Relaxed structures: P63/mmc Re(10-10) on Pnma BeAl2O4(100)

2 cells of Re(10-10) on 1 of BeAl2O4(100), with [0001] along [001]; the film is strained by −0.7% and −0.8% in the plane and +0.7% along its normal. The learned potential PET-MAD placed the film on the substrate, for up to three pairs of terminations. DFT then relaxed up to 6 Å on each side of the interface, with the rest of the substrate held and the rest of the film rigid, and the same atoms of each slab alone.

The interface (16 Al, 8 Be, 32 O and 20 Re atoms), relaxed in r2SCAN+rVV10:
76
Lattice="4.4146 0 0 0 5.4603 0 0 0 43.2" pbc="T T F"
O 3.308 0.085 6.863
O 3.307 2.645 6.864
Al 2.491 4.096 6.879
Be 2.554 1.365 7.434
O 1.054 1.364 7.7
O 1.066 4.095 7.801
Al 0.044 0.066 8.411
Al 0.044 2.663 8.41
O 3.315 1.365 9.069
O 3.457 4.095 9.219
Be 1.917 4.094 9.442
O 1.133 2.83 9.999
O 1.133 5.359 9.999
Al 2.197 1.364 10.548
Al 4.389 4.095 10.991
O 3.34 0.083 11.586
O 3.34 2.647 11.586
Be 4.123 1.365 12.247
O 1.267 1.365 12.271
O 1.067 4.095 12.489
Al 2.207 0 13.118
Al 2.207 2.73 13.118
O 3.348 1.365 13.747
Be 0.291 4.095 13.989
O 3.148 4.095 13.965
O 1.075 2.813 14.65
O 1.075 5.377 14.65
Al 0.022 1.365 15.251
Al 2.23 4.095 15.674
O 3.282 0.083 16.274
O 3.282 2.647 16.274
Be 2.499 1.365 16.936
O 0.941 1.365 16.959
O 1.141 4.095 17.177
Al 0 0 17.806
Al 0 2.73 17.806
O 3.274 1.365 18.436
Be 1.916 4.095 18.677
O 3.474 4.095 18.654
O 1.133 2.813 19.338
O 1.133 5.377 19.338
Al 2.184 1.365 19.939
Al 4.394 4.095 20.372
O 3.342 0.091 20.94
O 3.342 2.639 20.94
Be 4.125 1.365 21.566
O 1.265 1.365 21.67
O 1.07 4.095 21.905
Al 2.235 2.768 22.502
Al 2.235 5.422 22.502
O 3.306 1.365 23.087
O 3.204 4.095 23.263
Be 0.305 4.095 23.437
O 1.043 2.762 24.069
O 1.043 5.429 24.069
Al 4.385 1.365 24.459
Re 1.672 2.762 26.142
Re 1.672 5.428 26.142
Re 3.793 1.365 26.967
Re 3.827 4.096 26.971
Re 1.634 1.366 28.485
Re 1.649 4.096 28.512
Re 3.839 0.001 29.329
Re 3.839 2.73 29.329
Re 1.639 0.001 30.908
Re 1.639 2.73 30.908
Re 3.849 1.366 31.721
Re 3.849 4.096 31.721
Re 1.64 1.365 33.331
Re 1.64 4.095 33.331
Re 3.849 0 34.153
Re 3.849 2.731 34.153
Re 1.643 0.004 35.738
Re 1.643 2.734 35.738
Re 3.847 1.361 36.394
Re 3.847 4.091 36.394

The slab of Pnma BeAl2O4(100) alone (16 Al, 8 Be and 32 O atoms), relaxed in r2SCAN+rVV10:
56
Lattice="4.4146 0 0 0 5.4603 0 0 0 30.24" pbc="T T F"
O 3.308 0.085 6.521
O 3.307 2.645 6.522
Al 2.491 4.096 6.537
Be 2.554 1.365 7.092
O 1.054 1.364 7.358
O 1.066 4.095 7.459
Al 0.044 0.066 8.069
Al 0.044 2.663 8.069
O 3.315 1.365 8.727
O 3.457 4.095 8.878
Be 1.917 4.094 9.101
O 1.133 2.83 9.657
O 1.133 5.359 9.657
Al 2.197 1.364 10.206
Al 4.389 4.095 10.65
O 3.34 0.083 11.244
O 3.34 2.647 11.244
O 1.267 1.365 11.929
Be 4.123 1.365 11.905
O 1.067 4.095 12.147
Al 2.207 0 12.776
Al 2.207 2.73 12.776
O 3.348 1.365 13.405
Be 0.291 4.095 13.647
O 3.148 4.095 13.623
O 1.075 2.813 14.308
O 1.075 5.377 14.308
Al 0.022 1.365 14.909
Al 2.23 4.095 15.332
O 3.282 0.083 15.933
O 3.282 2.647 15.933
O 0.941 1.365 16.617
Be 2.499 1.365 16.594
O 1.141 4.095 16.835
Al 0 0 17.465
Al 0 2.73 17.465
O 3.274 1.365 18.094
Be 1.916 4.095 18.336
O 3.474 4.095 18.312
O 1.133 2.813 18.997
O 1.133 5.377 18.997
Al 2.181 1.365 19.593
Al 4.406 4.095 20.04
O 3.34 0.1 20.589
O 3.34 2.631 20.589
Be 4.123 1.365 21.145
O 1.249 1.365 21.367
O 1.111 4.096 21.519
Al 2.252 2.798 22.181
Al 2.252 5.393 22.181
O 3.275 1.365 22.782
O 3.26 4.096 22.889
Be 0.345 4.096 23.157
Al 0.283 1.366 23.706
O 1.099 2.813 23.721
O 1.099 5.379 23.721

The strained slab of P63/mmc Re(10-10) alone (20 Re atoms), relaxed in r2SCAN+rVV10:
20
Lattice="4.4146 0 0 0 5.4603 0 0 0 24" pbc="T T F"
Re 1.57 2.725 6.939
Re 1.57 5.455 6.939
Re 3.777 1.363 7.588
Re 3.777 4.093 7.588
Re 1.569 1.363 9.204
Re 1.569 4.093 9.203
Re 3.777 2.728 9.98
Re 3.777 5.458 9.98
Re 1.569 2.727 11.602
Re 1.569 5.457 11.602
Re 3.777 1.362 12.392
Re 3.777 4.092 12.392
Re 1.568 1.361 14.002
Re 1.568 4.092 14.002
Re 3.777 2.727 14.823
Re 3.777 5.457 14.823
Re 1.571 0 16.408
Re 1.571 2.731 16.408
Re 3.775 1.358 17.064
Re 3.775 4.088 17.064
